Relaxed structures: MgBr2 on antimonene

In the stack, the two sheets are strained by up to about 3% to share a cell.

The stack (Br26Mg13Sb24), relaxed in r2SCAN+rVV10:
63
Lattice="13.9458 0 0 -6.9729 12.0774 0 0 0 22.4676" pbc="T T F"
Sb -0.001 0 7.004
Sb 6.979 0.008 6.985
Sb 3.49 2.016 6.998
Sb 10.461 2.017 6.999
Sb -0.003 4.021 6.999
Sb 6.975 4.03 6.996
Sb 3.49 6.028 6.993
Sb 10.448 6.04 6.992
Sb -0.002 8.047 6.981
Sb 6.968 8.047 6.997
Sb -3.493 10.069 6.989
Sb 3.492 10.058 6.991
Sb 2.329 0.006 8.646
Sb 5.819 2.016 8.643
Sb 2.321 4.024 8.648
Sb 9.295 4.028 8.65
Sb -1.173 6.041 8.634
Sb 2.321 8.041 8.63
Sb -4.653 8.058 8.641
Sb -1.16 10.068 8.621
Sb 5.812 10.058 8.649
Sb 2.33 12.071 8.636
Sb 12.781 2.012 8.653
Sb 5.809 6.035 8.651
Br 8.352 0.481 12.467
Br 4.594 1.402 12.475
Br 0.844 2.333 12.458
Br 11.042 3.259 12.455
Br 7.281 4.193 12.46
Br 3.534 5.133 12.469
Br -0.216 6.055 12.485
Br -3.976 6.971 12.479
Br 6.209 7.919 12.456
Br 2.46 8.861 12.471
Br -1.3 9.761 12.496
Br -5.057 10.692 12.467
Br 5.131 11.633 12.456
Mg 0.299 0.17 13.954
Mg 10.504 1.094 13.955
Mg 6.767 2.019 13.956
Mg 2.98 2.955 13.97
Mg -0.766 3.87 13.957
Mg 9.437 4.792 13.952
Mg 5.674 5.765 13.958
Mg 1.93 6.696 13.955
Mg -1.841 7.598 13.985
Mg 8.336 8.545 13.956
Mg 4.601 9.472 13.955
Mg 0.86 10.395 13.96
Mg -2.903 11.32 13.973
Br 5.142 3.574 15.444
Br 1.383 4.508 15.448
Br 7.818 6.364 15.444
Br 2.445 0.787 15.451
Br 12.641 1.713 15.452
Br 8.899 2.644 15.452
Br -2.37 5.422 15.455
Br 4.067 7.304 15.453
Br 0.316 8.226 15.457
Br -3.455 9.152 15.457
Br 6.738 10.085 15.453
Br 2.995 11.014 15.456
Br -0.756 11.938 15.456
